Relaxed surfaces of NiPb (P4/nmm)

Miller indices refer to the conventional cell with roughly a = 3.5 Å, c = 68.5 Å. A slab's termination, or an adsorbate's site, needn't be the most stable one. Unless it was free, the lattice is the bulk crystal's, which may come from another functional.

A (001) slab (20 Ni and 20 Pb atoms), relaxed in RPBE:
40
Lattice="3.4873 0 0 0 3.4873 0 0 0 80.0635" pbc="T T F"
Pb 2.616 2.616 5.465
Ni 2.616 0.872 7.637
Ni 0.872 2.616 7.637
Ni 0.872 0.872 9.413
Ni 2.616 2.616 9.438
Ni 2.616 0.872 11.24
Ni 0.872 2.616 11.24
Ni 2.616 2.616 13.047
Ni 0.872 0.872 13.06
Ni 2.616 0.872 14.842
Ni 0.872 2.616 14.842
Pb 2.616 2.616 17.035
Pb 0.872 0.872 19.872
Pb 2.616 2.616 22.498
Pb 0.872 0.872 25.225
Pb 2.616 2.616 27.901
Pb 0.872 0.872 30.607
Pb 2.616 2.616 33.308
Pb 0.872 0.872 35.984
Pb 2.616 2.616 38.691
Pb 0.872 0.872 41.372
Pb 2.616 2.616 44.08
Pb 0.872 0.872 46.756
Pb 2.616 2.616 49.457
Pb 0.872 0.872 52.162
Pb 2.616 2.616 54.839
Pb 0.872 0.872 57.565
Pb 2.616 2.616 60.192
Pb 0.872 0.872 63.029
Ni 2.616 0.872 65.222
Ni 0.872 2.616 65.222
Ni 0.872 0.872 67.016
Ni 2.616 2.616 67.003
Ni 2.616 0.872 68.823
Ni 0.872 2.616 68.823
Ni 0.872 0.872 70.626
Ni 2.616 2.616 70.65
Ni 2.616 0.872 72.427
Ni 0.872 2.616 72.427
Pb 0.872 0.872 74.598

A (001) slab with H added as an adsorbate (1 H, 40 Ni and 40 Pb atoms, net moment 0.6 μB), relaxed in RPBE with the first 74 atoms held:
81
Lattice="3.4873 3.4873 0 -3.4873 3.4873 0 0 0 80.0635" pbc="T T F"
Pb -0.872 2.616 4.215
Pb 2.616 2.616 4.215
Ni -0.872 0.872 6.387
Ni -2.616 2.616 6.387
Ni 0.872 2.616 6.387
Ni -0.872 4.359 6.387
Ni 0.872 0.872 8.163
Ni -0.872 2.616 8.188
Ni 2.616 2.616 8.188
Ni 0.872 4.359 8.163
Ni -0.872 0.872 9.99
Ni -2.616 2.616 9.99
Ni 0.872 2.616 9.99
Ni -0.872 4.359 9.99
Ni 0.872 0.872 11.81
Ni -0.872 2.616 11.797
Ni 2.616 2.616 11.797
Ni 0.872 4.359 11.81
Ni -0.872 0.872 13.592
Ni -2.616 2.616 13.592
Ni 0.872 2.616 13.592
Ni -0.872 4.359 13.592
Pb -0.872 2.616 15.785
Pb 2.616 2.616 15.785
Pb 0.872 0.872 18.622
Pb 0.872 4.359 18.622
Pb -0.872 2.616 21.248
Pb 2.616 2.616 21.248
Pb 0.872 0.872 23.975
Pb 0.872 4.359 23.975
Pb -0.872 2.616 26.651
Pb 2.616 2.616 26.651
Pb 0.872 0.872 29.357
Pb 0.872 4.359 29.357
Pb -0.872 2.616 32.058
Pb 2.616 2.616 32.058
Pb 0.872 0.872 34.734
Pb 0.872 4.359 34.734
Pb -0.872 2.616 37.441
Pb 2.616 2.616 37.441
Pb 0.872 0.872 40.122
Pb 0.872 4.359 40.122
Pb -0.872 2.616 42.83
Pb 2.616 2.616 42.83
Pb 0.872 0.872 45.506
Pb 0.872 4.359 45.506
Pb -0.872 2.616 48.207
Pb 2.616 2.616 48.207
Pb 0.872 0.872 50.912
Pb 0.872 4.359 50.912
Pb -0.872 2.616 53.589
Pb 2.616 2.616 53.589
Pb 0.872 0.872 56.316
Pb 0.872 4.359 56.316
Pb -0.872 2.616 58.942
Pb 2.616 2.616 58.942
Pb 0.872 0.872 61.779
Pb 0.872 4.359 61.779
Ni -0.872 0.872 63.972
Ni -2.616 2.616 63.972
Ni 0.872 2.616 63.972
Ni -0.872 4.359 63.972
Ni 0.872 0.872 65.766
Ni -0.872 2.616 65.753
Ni 2.616 2.616 65.753
Ni 0.872 4.359 65.766
Ni -0.872 0.872 67.573
Ni -2.616 2.616 67.573
Ni 0.872 2.616 67.573
Ni -0.872 4.359 67.573
Ni 0.872 0.872 69.376
Ni -0.872 2.616 69.4
Ni 2.616 2.616 69.4
Ni 0.872 4.359 69.376
Ni 0.886 2.616 71.215
Ni 2.616 4.345 71.215
Ni -0.872 4.373 71.215
Ni 0.858 6.103 71.215
H -0.872 2.616 71.517
Pb 0.872 0.872 73.404
Pb 0.872 4.359 73.404
